Relaxed point defects in TbBiO2Cl2 (P4/nmm)

Each is one defect in a periodic cell, named by the atoms that it adds and removes. Nearby atoms may have rearranged, and its site needn't be the most stable one. Unless it was free, the lattice is the bulk crystal's, which may come from another functional.

One interstitial Tb atom (Bi16Cl32O32Tb17, charge +3), relaxed in r2SCAN+rVV10:
97
Lattice="7.7851 7.7851 0 -7.7851 7.7851 0 0 0 13.961" pbc="T T T"
Cl -0.974 2.91 0.836
Cl -4.866 6.803 0.823
Cl -0.975 6.801 0.835
Cl 2.919 6.802 0.826
Cl -4.867 10.694 0.823
Cl -0.974 10.695 0.836
Cl 2.918 10.694 0.827
Cl -0.973 14.586 0.835
Tb -2.909 4.846 2.068
Tb 0.962 4.869 2.068
Tb -6.813 8.75 2.137
Tb -2.92 8.75 2.137
Tb 0.971 8.75 2.124
Tb 4.866 8.75 2.124
Tb 0.961 12.631 2.069
Tb -2.909 12.654 2.068
O 0.983 2.932 3.242
O -0.974 4.858 3.216
O 2.919 4.873 3.212
O -2.931 6.784 3.243
O 0.988 6.794 3.244
O 4.85 6.794 3.244
O -2.931 10.717 3.242
O 0.988 10.707 3.244
O 4.849 10.707 3.243
O -0.974 12.643 3.216
O 2.919 12.627 3.212
O 0.983 14.569 3.242
O -4.867 8.751 3.293
O -0.974 8.75 3.262
O 2.918 8.75 3.27
O 6.811 8.75 3.262
Bi 2.919 3.051 4.354
Bi -4.866 6.664 4.354
Bi -1.046 2.961 4.476
Bi -0.901 6.758 4.476
Bi 2.919 6.849 4.536
Bi 6.738 6.757 4.476
Bi -0.902 10.745 4.476
Bi 2.919 10.653 4.537
Cl -2.918 4.848 5.844
Cl 0.97 4.866 5.844
Cl 0.971 12.633 5.844
Cl -2.917 12.651 5.844
Cl 0.687 0.965 5.899
Cl 0.994 8.749 5.859
Cl 4.844 8.749 5.859
Cl -2.635 8.75 5.901
Tb -4.868 8.748 6.965
Cl 2.918 3.188 8.043
Cl -4.867 6.522 8.043
Cl -0.987 2.912 8.096
Cl -0.965 6.798 8.097
Cl 2.918 6.821 8.08
Cl -0.963 10.698 8.097
Cl 2.918 10.674 8.081
Cl -0.985 14.583 8.096
Bi 1.015 8.746 9.404
Bi 4.82 8.746 9.404
Bi -2.873 4.781 9.463
Bi 0.923 4.926 9.463
Bi 4.912 4.926 9.463
Bi 0.924 12.566 9.464
Bi 0.834 0.961 9.585
Bi -2.783 8.747 9.585
O -4.867 8.748 10.647
O 0.952 2.898 10.697
O -0.975 4.855 10.723
O 2.918 4.856 10.676
O -2.901 6.813 10.698
O 0.961 6.817 10.695
O 4.875 6.817 10.695
O -0.959 8.748 10.726
O 2.918 8.748 10.669
O 6.795 8.748 10.726
O -2.9 10.684 10.697
O 0.962 10.679 10.696
O 4.875 10.679 10.696
O -0.974 12.64 10.723
O 2.918 12.64 10.676
O 0.952 14.598 10.698
Tb -4.867 6.801 11.802
Tb 2.918 6.799 11.815
Tb -4.867 10.695 11.802
Tb 2.918 10.695 11.815
Tb -0.986 2.919 11.871
Tb -0.963 6.79 11.871
Tb -0.963 10.704 11.871
Tb -0.986 14.575 11.871
Cl -2.921 4.856 13.105
Cl 0.971 4.855 13.105
Cl -6.814 8.748 13.116
Cl -2.92 8.748 13.116
Cl 0.972 8.748 13.113
Cl 4.864 8.747 13.113
Cl -2.92 12.64 13.104
Cl 0.972 12.641 13.105

One interstitial Tb atom (Bi16Cl32O32Tb17, charge +2, atomic moments summing to 0.8 μB), relaxed in r2SCAN+rVV10:
97
Lattice="7.7851 7.7851 0 -7.7851 7.7851 0 0 0 13.961" pbc="T T T"
Cl -0.98 2.911 0.828
Cl 2.919 2.921 0.816
Cl -4.866 6.79 0.816
Cl -0.968 6.8 0.827
Cl 2.917 6.806 0.822
Cl -0.968 10.696 0.827
Cl 2.918 10.689 0.822
Cl -0.98 14.585 0.828
Tb 0.943 0.964 2.103
Tb -2.915 4.849 2.085
Tb 0.968 4.865 2.086
Tb -2.891 8.749 2.103
Tb 0.98 8.749 2.125
Tb 4.858 8.749 2.125
Tb -2.915 12.65 2.086
Tb 0.967 12.634 2.086
O 0.97 2.911 3.234
O -0.974 4.857 3.215
O 2.919 4.874 3.214
O -2.917 6.802 3.234
O 0.987 6.795 3.241
O 4.851 6.795 3.24
O -4.866 8.749 3.198
O -2.917 10.697 3.235
O 0.987 10.704 3.241
O 4.851 10.704 3.24
O -0.974 12.642 3.215
O 2.919 12.625 3.213
O 0.97 14.587 3.234
O -0.964 8.75 3.253
O 2.919 8.75 3.27
O 6.801 8.75 3.254
Bi 2.919 2.973 4.345
Bi -4.866 6.741 4.344
Bi -1.039 2.952 4.479
Bi -0.908 6.764 4.479
Bi 2.919 6.828 4.529
Bi 6.746 6.764 4.479
Bi -0.908 10.736 4.479
Bi 2.919 10.672 4.529
Cl -2.902 4.849 5.824
Cl 0.955 4.864 5.824
Cl -2.902 12.649 5.825
Cl 0.955 12.634 5.824
Cl 0.994 8.749 5.858
Cl 4.845 8.749 5.858
Cl 0.611 0.964 5.974
Cl -2.559 8.749 5.974
Tb -4.867 8.747 6.967
Cl 2.918 3.264 7.975
Cl -4.867 6.446 7.976
Cl -0.985 2.929 8.117
Cl -0.966 6.783 8.118
Cl 2.917 6.824 8.082
Cl -0.965 10.714 8.118
Cl 2.917 10.672 8.082
Cl -0.985 14.568 8.117
Bi 0.997 8.748 9.41
Bi 4.839 8.748 9.41
Bi -2.881 4.79 9.461
Bi 0.931 4.922 9.46
Bi 4.905 4.922 9.461
Bi 0.931 12.574 9.46
Bi 0.906 0.963 9.593
Bi -2.855 8.748 9.593
O 0.97 2.912 10.704
O -0.975 4.856 10.725
O 2.918 4.866 10.684
O -2.919 6.8 10.705
O 0.963 6.818 10.699
O 4.873 6.818 10.699
O -4.867 8.749 10.734
O -0.96 8.749 10.726
O 2.918 8.749 10.669
O 6.795 8.749 10.725
O -2.919 10.697 10.705
O 0.964 10.68 10.699
O 4.872 10.68 10.699
O -0.975 12.641 10.725
O 2.918 12.632 10.685
O 0.97 14.586 10.704
Tb 2.918 2.938 11.833
Tb -4.867 6.774 11.834
Tb 2.918 6.809 11.814
Tb 2.918 10.688 11.815
Tb -0.982 2.915 11.855
Tb -0.967 6.797 11.855
Tb -0.967 10.7 11.855
Tb -0.982 14.582 11.855
Cl 0.962 0.963 13.123
Cl -2.919 4.849 13.112
Cl 0.97 4.861 13.112
Cl -2.912 8.748 13.123
Cl 0.976 8.748 13.115
Cl 4.862 8.748 13.116
Cl -2.919 12.647 13.112
Cl 0.97 12.635 13.112

One interstitial Bi atom (Bi17Cl32O32Tb16, charge +3), loosely relaxed in r2SCAN+rVV10:
97
Lattice="7.7851 7.7851 0 -7.7851 7.7851 0 0 0 13.961" pbc="T T T"
Cl -0.971 2.92 0.844
Cl -4.866 6.816 0.835
Cl -0.976 6.812 0.843
Cl 2.918 6.811 0.833
Cl -4.866 10.7 0.834
Cl -0.976 10.704 0.843
Cl 2.918 10.705 0.833
Cl -0.972 14.596 0.844
Tb 0.971 0.972 2.142
Tb -2.912 4.855 2.072
Tb 0.965 4.875 2.072
Tb 4.873 4.875 2.072
Tb -2.918 8.758 2.143
Tb 0.973 8.758 2.122
Tb 4.864 8.758 2.124
Tb 0.965 12.64 2.072
O -0.974 4.865 3.214
O 2.918 4.88 3.218
O 0.994 6.801 3.243
O 4.844 6.801 3.243
O 0.994 10.714 3.243
O 4.844 10.714 3.243
O 2.919 12.635 3.218
O -0.974 12.65 3.214
O 0.982 2.936 3.252
O -2.929 6.793 3.252
O -4.866 8.757 3.3
O -0.969 8.757 3.263
O 2.918 8.758 3.273
O 6.807 8.758 3.263
O -2.929 10.722 3.252
O 0.982 14.579 3.252
Bi 2.919 3.055 4.359
Bi -4.866 6.676 4.359
Bi -1.051 2.968 4.472
Bi -0.897 6.762 4.472
Bi 6.735 6.762 4.472
Bi 2.919 6.857 4.538
Bi 2.919 10.659 4.538
Bi -0.897 10.754 4.472
Cl -2.911 4.861 5.843
Cl 0.964 4.87 5.843
Cl 0.963 12.645 5.842
Cl -2.911 12.654 5.843
Cl 0.586 0.972 5.929
Cl -2.528 8.757 5.925
Cl 0.997 8.758 5.865
Cl 4.842 8.758 5.865
Bi -4.863 8.759 6.975
Cl 2.915 3.302 8.037
Cl -4.87 6.429 8.034
Cl -0.983 2.93 8.116
Cl -0.966 6.802 8.117
Cl 2.917 6.831 8.094
Cl 6.802 6.801 8.116
Cl -0.967 10.714 8.117
Cl 2.917 10.686 8.094
Bi 1.017 8.759 9.421
Bi 4.819 8.759 9.42
Bi -2.872 4.789 9.487
Bi 0.923 4.944 9.487
Bi 4.913 4.945 9.486
Bi 0.923 12.575 9.488
Bi 0.839 0.974 9.6
Bi -2.788 8.759 9.6
O 0.954 2.909 10.709
O -0.975 4.866 10.745
O 2.918 4.87 10.696
O -2.903 6.823 10.709
O 0.962 6.834 10.715
O 4.874 6.834 10.715
O -4.868 8.759 10.66
O -0.96 8.759 10.74
O 2.918 8.759 10.685
O 6.795 8.759 10.739
O -2.903 10.694 10.709
O 0.962 10.684 10.716
O 4.874 10.684 10.715
O 2.918 12.647 10.696
O -0.975 12.651 10.745
O 0.954 14.608 10.709
Tb 2.918 2.922 11.818
Tb -4.867 6.81 11.817
Tb 2.918 6.813 11.836
Tb 2.918 10.704 11.835
Tb -0.984 2.927 11.887
Tb -0.965 6.805 11.887
Tb 6.801 6.805 11.886
Tb -0.965 10.713 11.887
Cl 0.975 0.973 13.126
Cl -2.921 4.868 13.116
Cl 0.972 4.863 13.116
Cl 4.865 4.864 13.116
Cl -2.924 8.758 13.125
Cl 0.97 8.758 13.126
Cl 4.867 8.758 13.127
Cl 0.972 12.653 13.116

One interstitial Bi atom (Bi17Cl32O32Tb16, charge +2, atomic moments summing to 0.8 μB), relaxed in r2SCAN+rVV10:
97
Lattice="7.7851 7.7851 0 -7.7851 7.7851 0 0 0 13.961" pbc="T T T"
Cl -0.971 2.917 0.835
Cl -4.866 6.817 0.835
Cl -0.977 6.814 0.835
Cl 2.919 6.814 0.827
Cl 6.814 6.814 0.835
Cl -4.866 10.699 0.835
Cl -0.977 10.702 0.835
Cl 2.919 10.702 0.827
Tb 0.965 0.973 2.137
Tb -2.914 4.857 2.086
Tb 0.967 4.874 2.086
Tb 4.871 4.874 2.086
Tb -2.912 8.758 2.136
Tb 0.974 8.758 2.119
Tb 4.864 8.758 2.119
Tb 0.967 12.642 2.086
O -0.974 4.865 3.21
O 2.919 4.885 3.215
O 0.991 6.806 3.236
O 4.846 6.806 3.237
O -2.923 10.712 3.25
O 0.991 10.71 3.236
O 4.847 10.71 3.237
O 2.919 12.631 3.215
O -0.974 12.651 3.21
O 0.976 2.927 3.25
O -2.923 6.803 3.25
O -4.866 8.758 3.285
O -0.967 8.758 3.252
O 2.919 8.758 3.265
O 6.805 8.758 3.253
O 0.976 14.588 3.25
Bi 2.919 3.024 4.374
Bi -4.866 6.707 4.374
Bi -1.038 2.959 4.477
Bi -0.908 6.772 4.477
Bi 2.919 6.848 4.524
Bi 6.747 6.772 4.477
Bi -0.908 10.744 4.477
Bi 2.919 10.667 4.524
Cl -2.883 4.844 5.819
Cl 0.934 4.886 5.82
Cl 0.934 12.629 5.82
Cl -2.883 12.671 5.819
Cl 1.01 8.758 5.858
Cl 4.828 8.758 5.858
Cl 0.492 0.973 6.008
Cl -2.437 8.758 6.008
Bi -4.865 8.758 6.986
Cl 2.916 3.408 7.945
Cl -4.869 6.322 7.944
Cl -0.995 2.955 8.138
Cl -0.954 6.778 8.139
Cl 2.918 6.849 8.099
Cl -0.954 10.738 8.14
Cl 2.918 10.668 8.099
Cl -0.995 14.562 8.138
Bi 1.009 8.759 9.435
Bi 4.827 8.759 9.434
Bi -2.881 4.801 9.482
Bi 0.932 4.931 9.482
Bi 4.904 4.931 9.482
Bi 0.932 12.586 9.482
Bi 0.866 0.974 9.587
Bi -2.816 8.758 9.587
O 0.964 2.916 10.71
O -0.975 4.866 10.75
O 2.918 4.872 10.705
O -2.913 6.815 10.711
O 0.967 6.831 10.722
O 4.869 6.831 10.722
O -4.867 8.758 10.674
O -0.955 8.758 10.745
O 2.918 8.759 10.694
O 6.791 8.759 10.745
O -2.913 10.701 10.71
O 0.967 10.686 10.722
O 4.869 10.686 10.722
O 2.918 12.645 10.705
O -0.975 12.651 10.75
O 0.964 14.6 10.71
Tb 2.918 2.927 11.824
Tb -4.867 6.804 11.824
Tb 2.918 6.814 11.84
Tb 2.918 10.703 11.84
Tb -0.983 2.926 11.874
Tb -0.966 6.806 11.874
Tb 6.802 6.806 11.874
Tb -0.966 10.711 11.874
Cl -2.924 4.868 13.124
Cl 0.975 4.863 13.124
Cl 4.861 4.863 13.124
Cl -6.808 8.758 13.125
Cl -2.926 8.758 13.125
Cl 0.972 8.758 13.132
Cl 4.864 8.758 13.132
Cl 0.975 12.654 13.124

O in place of one Cl atom (Bi16Cl31O33Tb16, charge -1), loosely relaxed in r2SCAN+rVV10:
96
Lattice="7.7851 7.7851 0 -7.7851 7.7851 0 0 0 13.961" pbc="T T T"
Cl -0.963 2.919 0.837
Cl 2.911 2.919 0.837
Cl -4.838 6.814 0.835
Cl -0.944 6.814 0.816
Cl 2.89 6.814 0.816
Cl 6.786 6.815 0.835
Cl -0.972 10.682 0.822
Cl 2.919 10.682 0.823
Tb 0.974 1.007 2.178
Tb -2.959 4.919 2.234
Tb 0.974 4.889 2.182
Tb 4.908 4.919 2.234
Tb -2.918 8.761 2.196
Tb 0.973 8.773 2.191
Tb 4.867 8.761 2.197
Tb 0.973 12.63 2.172
O 0.975 14.58 3.213
O -0.966 1.001 3.297
O -2.884 2.931 3.326
O 0.974 2.943 3.293
O -0.962 4.864 3.316
O 2.91 4.861 3.317
O -2.842 6.847 3.27
O 0.975 6.829 3.292
O 4.787 6.847 3.269
O -4.871 8.786 3.295
O -0.97 8.804 3.304
O 2.916 8.804 3.303
O -2.954 10.716 3.326
O 0.975 10.698 3.319
O -0.952 12.599 3.28
O 2.9 12.601 3.281
Bi -1.011 6.852 4.542
Bi 2.96 6.85 4.542
Bi -0.97 10.768 4.541
Bi 2.919 10.768 4.542
Bi -0.964 2.974 4.559
Bi 2.911 2.971 4.562
Bi -5.128 7.069 4.734
Bi -0.704 14.853 4.737
O -6.811 8.289 5.412
Cl -2.856 4.837 5.918
Cl 4.805 4.834 5.918
Cl 0.973 4.864 5.928
Cl -2.959 8.757 5.932
Cl 0.974 8.774 5.932
Cl 4.909 8.757 5.932
Cl 0.974 12.649 5.935
Cl -0.922 2.862 8.055
Cl -4.885 6.816 8.053
Cl -0.974 6.814 8.076
Cl 2.92 6.814 8.076
Cl -4.918 10.647 8.056
Cl -0.983 10.703 8.075
Cl 2.928 10.702 8.075
Cl -0.955 14.601 8.052
Bi -2.917 4.856 9.393
Bi 0.974 4.853 9.389
Bi -6.811 8.751 9.411
Bi -2.921 8.752 9.396
Bi 0.973 8.751 9.388
Bi 4.865 8.752 9.396
Bi -2.923 12.641 9.394
Bi 0.974 12.641 9.403
O -0.972 4.854 10.648
O 2.918 4.854 10.649
O 0.973 6.805 10.649
O 4.868 6.802 10.65
O -2.914 2.915 10.651
O 0.973 2.908 10.665
O -4.86 4.861 10.652
O -2.922 6.801 10.65
O -4.866 8.747 10.665
O 6.811 8.747 10.665
O -0.977 8.753 10.651
O 2.922 8.753 10.65
O -2.925 10.699 10.651
O 0.973 10.703 10.657
O -0.98 12.647 10.651
O 0.973 14.582 10.665
Tb -0.975 2.913 11.793
Tb -4.862 6.801 11.794
Tb -0.971 6.805 11.777
Tb 2.917 6.805 11.777
Tb -4.864 10.698 11.792
Tb -0.976 10.696 11.781
Tb 2.921 10.695 11.781
Tb -0.977 14.587 11.795
Cl -2.913 4.856 13.091
Cl 0.973 4.855 13.077
Cl -6.811 8.739 13.098
Cl -2.918 8.756 13.083
Cl 0.973 8.76 13.067
Cl 4.863 8.756 13.084
Cl -2.926 12.641 13.091
Cl 0.973 12.652 13.093

O in place of one Tb atom (Bi16Cl32O33Tb15, charge -1), loosely relaxed in r2SCAN+rVV10:
96
Lattice="7.7851 7.7851 0 -7.7851 7.7851 0 0 0 13.961" pbc="T T T"
Cl 3.022 3.023 0.831
Cl -0.983 6.802 0.822
Cl 2.9 6.769 0.816
Cl -1.015 10.684 0.816
Cl 2.93 10.715 0.817
Cl -1.018 2.971 0.856
Cl -4.813 6.768 0.856
Cl 6.755 6.755 0.852
Tb 1.003 4.799 2.132
Tb -2.912 4.872 2.148
Tb 4.869 4.869 2.144
Tb 4.938 8.75 2.134
Tb -2.986 8.788 2.132
Tb 0.973 8.757 2.114
Tb 0.964 12.723 2.134
O -6.316 9.252 2.822
O 0.976 6.795 3.224
O -0.99 8.761 3.225
O 2.924 8.759 3.234
O 0.974 10.708 3.235
O -0.926 4.82 3.27
O 2.912 4.853 3.337
O 4.831 6.796 3.265
O -2.962 6.858 3.269
O -2.931 10.697 3.338
O 4.842 10.715 3.296
O -0.988 12.615 3.265
O 2.929 12.628 3.295
O 1.123 2.79 3.378
O 6.67 8.764 3.422
O -4.994 8.907 3.378
O 0.979 14.456 3.422
Bi -0.985 6.8 4.467
Bi 2.927 6.854 4.49
Bi 6.885 6.886 4.502
Bi -0.931 10.711 4.49
Bi 2.909 10.694 4.507
Bi -1.071 2.804 4.586
Bi -4.981 6.715 4.588
Bi 3.086 3.086 4.781
Cl 0.993 4.844 5.857
Cl -2.93 4.854 5.881
Cl 4.867 4.868 5.943
Cl 0.952 8.736 5.851
Cl -2.938 8.776 5.856
Cl 0.936 0.934 5.959
Cl 4.81 8.808 5.962
Cl 1.025 12.597 5.962
Cl 2.911 2.911 8.045
Cl -0.983 6.802 8.044
Cl -0.981 2.925 8.054
Cl -4.86 6.805 8.054
Cl 2.906 6.809 8.062
Cl 6.791 6.792 8.063
Cl -0.976 10.692 8.062
Cl 2.908 10.694 8.085
Bi 0.96 0.96 9.409
Bi -2.928 4.858 9.412
Bi 0.961 4.857 9.401
Bi 4.866 4.866 9.413
Bi -2.928 8.747 9.401
Bi 0.967 8.753 9.405
Bi 4.863 8.757 9.399
Bi 0.971 12.649 9.4
O 0.967 2.922 10.642
O -4.863 8.752 10.641
O 6.799 8.753 10.649
O -0.974 12.649 10.65
O -0.975 4.856 10.655
O 2.906 4.854 10.651
O -2.929 6.811 10.655
O 0.965 6.805 10.657
O 4.864 6.811 10.65
O -0.98 8.75 10.657
O 2.911 8.752 10.656
O -2.931 10.692 10.652
O 0.966 10.697 10.657
O 4.866 10.696 10.661
O 2.911 12.652 10.66
O 0.967 14.585 10.65
Tb -0.964 2.901 11.809
Tb 2.902 2.902 11.797
Tb -4.884 6.821 11.808
Tb -0.986 6.8 11.78
Tb 2.92 6.799 11.775
Tb 6.816 6.817 11.807
Tb -0.986 10.705 11.776
Tb 2.918 10.704 11.781
Cl 4.876 4.877 13.027
Cl 0.979 0.979 13.051
Cl 0.962 4.849 13.086
Cl -2.921 4.865 13.05
Cl -2.936 8.747 13.085
Cl 4.859 8.745 13.086
Cl 0.97 8.755 13.096
Cl 0.96 12.646 13.086

O in place of one Tb atom (Bi16Cl32O33Tb15, charge -3), loosely relaxed in r2SCAN+rVV10:
96
Lattice="7.7851 7.7851 0 -7.7851 7.7851 0 0 0 13.961" pbc="T T T"
Cl -1.03 3.243 0.682
Cl -1.03 14.279 0.689
Cl -0.969 6.823 0.788
Cl 2.977 6.853 0.81
Cl -0.969 10.694 0.788
Cl 2.977 10.664 0.809
Cl 2.938 2.954 0.853
Cl -4.848 6.778 0.853
Tb -2.921 4.889 2.143
Tb 5.012 8.757 2.144
Tb -2.921 12.627 2.144
Tb 0.965 4.787 2.182
Tb -3.031 8.758 2.168
Tb 0.998 8.757 2.167
Tb 0.965 12.729 2.184
O -0.631 0.988 2.336
O -0.982 8.758 3.241
O -2.873 2.947 3.278
O -4.849 4.853 3.269
O -0.995 4.92 3.303
O 2.936 4.877 3.27
O -2.914 6.819 3.281
O 0.985 6.806 3.26
O 4.912 6.783 3.279
O 2.941 8.758 3.291
O -2.914 10.697 3.281
O 0.985 10.709 3.26
O -0.995 12.596 3.304
O -4.791 8.758 3.424
O 0.928 3.083 3.495
O 0.927 14.435 3.493
O 6.664 8.756 3.733
Bi 2.833 2.846 4.523
Bi -0.997 6.843 4.512
Bi 2.962 6.806 4.491
Bi -4.953 6.885 4.522
Bi -0.997 10.673 4.513
Bi 2.962 10.71 4.492
Bi -0.928 3.042 4.635
Bi -0.926 14.471 4.635
Cl 0.986 8.757 5.898
Cl -2.918 4.906 5.956
Cl 0.971 4.981 6.017
Cl -6.774 8.758 6.026
Cl -2.84 8.757 5.981
Cl 4.815 8.757 5.987
Cl 0.972 12.535 6.017
Cl -2.92 12.611 5.956
Cl -0.964 2.927 8.08
Cl -4.855 6.805 8.08
Cl -0.965 6.83 8.105
Cl 2.939 6.817 8.097
Cl -4.855 10.712 8.079
Cl -0.966 10.687 8.105
Cl 2.94 10.699 8.097
Cl -0.964 14.59 8.08
Bi -2.909 4.873 9.404
Bi 0.984 4.867 9.387
Bi -6.797 8.759 9.401
Bi -2.915 8.759 9.392
Bi 0.987 8.759 9.406
Bi 4.881 8.759 9.397
Bi -2.908 12.643 9.404
Bi 0.984 12.649 9.387
O -0.965 0.973 10.634
O 0.983 2.931 10.642
O -4.861 4.871 10.625
O 2.925 4.862 10.624
O -2.917 6.823 10.647
O -4.857 8.759 10.648
O -2.917 10.694 10.648
O 0.983 14.586 10.642
O -2.901 2.921 10.658
O -0.96 4.869 10.665
O 0.986 6.821 10.651
O 4.884 6.811 10.657
O -0.963 8.758 10.661
O 2.938 8.759 10.668
O 0.986 10.696 10.652
O -0.959 12.648 10.665
Tb -0.947 2.912 11.797
Tb 2.914 2.912 11.805
Tb -4.872 6.82 11.805
Tb -0.969 6.811 11.781
Tb 2.937 6.798 11.781
Tb -0.969 10.706 11.781
Tb 2.937 10.719 11.78
Tb -0.947 14.605 11.798
Cl 4.786 4.794 12.997
Cl -3.001 4.939 12.997
Cl 1.064 4.928 13.039
Cl 1.061 12.591 13.041
Cl 0.946 0.973 13.052
Cl -2.939 8.759 13.069
Cl 0.992 8.759 13.078
Cl 4.961 8.758 13.081

O in place of one Tb atom (Bi16Cl32O33Tb15, charge -2, atomic moments summing to 0.9 μB), loosely relaxed in r2SCAN+rVV10:
96
Lattice="7.7851 7.7851 0 -7.7851 7.7851 0 0 0 13.961" pbc="T T T"
Cl -1.021 3.2 0.768
Cl -0.972 6.812 0.813
Cl 2.965 6.853 0.819
Cl -0.972 10.705 0.813
Cl 2.964 10.664 0.818
Cl -1.022 14.32 0.77
Cl 2.945 2.974 0.857
Cl -4.84 6.758 0.857
Tb 4.924 8.757 2.149
O -0.481 0.976 2.18
Tb 0.973 4.819 2.181
Tb -2.926 4.888 2.155
Tb -3.039 8.758 2.158
Tb 0.97 8.758 2.16
Tb -2.926 12.628 2.155
Tb 0.973 12.697 2.18
O -1 8.758 3.244
O -2.871 2.918 3.283
O -0.998 4.924 3.333
O 2.936 4.895 3.279
O -2.924 6.82 3.287
O 0.976 6.819 3.276
O 4.913 6.812 3.283
O 2.933 8.758 3.269
O -2.924 10.696 3.287
O 0.977 10.697 3.276
O -0.997 12.592 3.333
O 2.937 12.62 3.279
O -4.807 8.758 3.41
O 0.928 3.088 3.47
O 6.779 8.757 3.479
O 0.929 14.427 3.47
Bi 2.829 2.838 4.515
Bi 2.957 6.812 4.497
Bi -4.955 6.893 4.515
Bi -1.012 6.868 4.529
Bi -1.012 10.648 4.529
Bi 2.957 10.704 4.497
Bi -0.906 3.123 4.664
Bi -0.905 14.392 4.664
Cl -2.89 4.875 5.939
Cl 0.983 8.758 5.893
Cl 4.883 8.758 5.883
Cl -2.89 12.641 5.94
Cl 0.918 4.941 6.001
Cl -6.8 8.758 5.978
Cl -2.854 8.758 5.974
Cl 0.918 12.576 6.001
Cl -0.965 2.915 8.075
Cl 2.93 2.931 8.07
Cl -4.855 6.801 8.07
Cl -0.97 6.83 8.102
Cl 2.937 6.816 8.073
Cl -0.97 10.687 8.102
Cl 2.937 10.701 8.073
Cl -0.965 14.602 8.076
Bi -2.91 4.873 9.411
Bi 0.982 4.864 9.398
Bi -6.796 8.759 9.41
Bi -2.916 8.759 9.4
Bi 0.983 8.759 9.406
Bi 4.882 8.759 9.402
Bi -2.91 12.644 9.411
Bi 0.982 12.652 9.397
O -0.968 0.974 10.643
O -4.861 4.87 10.638
O 2.925 4.863 10.638
O -6.802 6.803 10.65
O -2.903 2.916 10.661
O 0.983 2.93 10.651
O -0.96 4.866 10.665
O -2.918 6.819 10.658
O 0.984 6.819 10.654
O 4.883 6.817 10.661
O -4.857 8.759 10.659
O -0.965 8.759 10.663
O 2.938 8.759 10.67
O -2.918 10.698 10.658
O 0.984 10.698 10.655
O -0.96 12.652 10.665
Tb -0.948 2.912 11.802
Tb -4.87 6.819 11.812
Tb -0.968 6.81 11.785
Tb 2.934 6.801 11.781
Tb -4.87 10.699 11.812
Tb -0.968 10.708 11.784
Tb 2.934 10.717 11.781
Tb -0.948 14.606 11.803
Cl 4.818 4.828 13.019
Cl -2.968 4.904 13.019
Cl 0.942 0.973 13.064
Cl 1.037 4.915 13.057
Cl -2.934 8.759 13.084
Cl 0.979 8.759 13.087
Cl 4.964 8.759 13.112
Cl 1.036 12.603 13.058

O in place of one Bi atom (Bi15Cl32O33Tb16, charge -1), loosely relaxed in r2SCAN+rVV10:
96
Lattice="7.7851 7.7851 0 -7.7851 7.7851 0 0 0 13.961" pbc="T T T"
Cl -0.996 2.919 0.849
Cl -4.864 6.786 0.849
Cl -0.98 6.801 0.83
Cl 2.875 6.773 0.859
Cl -4.858 10.709 0.874
Cl -1.009 10.659 0.859
Cl 2.91 10.694 0.882
Cl -0.993 14.573 0.852
Tb -2.934 4.849 2.169
Tb 0.961 4.853 2.169
Tb -6.829 8.737 2.167
Tb -2.93 8.743 2.17
Tb 0.959 8.741 2.168
Tb 4.848 8.745 2.164
Tb -2.932 12.635 2.186
Tb 0.963 12.631 2.164
O 0.96 2.905 3.29
O 2.902 4.847 3.304
O -0.984 4.852 3.29
O -2.93 6.798 3.291
O 0.958 6.797 3.293
O 4.85 6.8 3.292
O -4.877 8.742 3.29
O -0.985 8.74 3.293
O 2.905 8.742 3.294
O 6.796 8.743 3.288
O -2.934 10.684 3.305
O 0.96 10.687 3.294
O 4.856 10.689 3.298
O -0.982 12.632 3.292
O 2.906 12.639 3.297
O 0.961 14.579 3.289
Bi -0.992 6.79 4.544
Bi 2.911 6.797 4.548
Bi -0.984 10.693 4.549
Bi -0.978 2.892 4.561
Bi -4.89 6.802 4.562
Bi -4.89 10.677 4.568
Bi 2.909 10.692 4.551
Bi -0.976 14.589 4.561
Cl -2.919 12.648 5.846
Cl 0.954 0.953 5.883
Cl 0.947 4.843 5.883
Cl -2.92 4.862 5.859
Cl -2.939 8.728 5.883
Cl 4.857 8.735 5.879
Cl 0.975 8.755 5.884
Cl 0.952 12.64 5.879
Cl -0.96 6.823 8.035
Cl 2.878 6.763 8.014
Cl -1.021 10.657 8.013
Cl 2.96 10.742 8.017
Cl -4.804 10.762 8.019
Cl -0.993 2.943 8.08
Cl -4.84 6.795 8.082
Cl 6.765 6.768 8.074
Bi -2.938 4.847 9.341
Bi 1.025 4.893 9.294
Bi 4.895 4.895 9.344
Bi -2.887 8.812 9.292
Bi 1.028 8.814 9.369
Bi 4.999 8.776 9.407
Bi 0.989 12.782 9.405
O -6.347 9.22 10.176
O -2.928 2.96 10.644
O -0.888 4.828 10.637
O -4.827 4.857 10.642
O 0.989 6.829 10.578
O 4.838 6.775 10.63
O -2.955 6.896 10.637
O -0.952 8.772 10.578
O 2.935 8.776 10.628
O 0.992 10.719 10.629
O -1.008 12.623 10.63
O 1.113 2.779 10.705
O 2.888 4.861 10.66
O -5.005 8.896 10.707
O -2.923 10.668 10.663
O 6.632 8.77 10.798
O 0.987 14.419 10.795
Tb -0.973 6.811 11.679
Tb 2.921 6.844 11.734
Tb 6.84 6.839 11.734
Tb -0.94 10.705 11.732
Tb -0.999 2.876 11.767
Tb -4.908 6.784 11.767
Tb 2.926 10.711 11.759
Tb 3.046 3.045 11.903
Cl 0.978 4.832 13.075
Cl -2.918 4.865 13.086
Cl 4.872 4.872 13.116
Cl 0.956 8.74 13.08
Cl -2.951 8.761 13.076
Cl -6.822 8.746 13.157
Cl 4.772 8.752 13.165
Cl 0.969 12.556 13.163
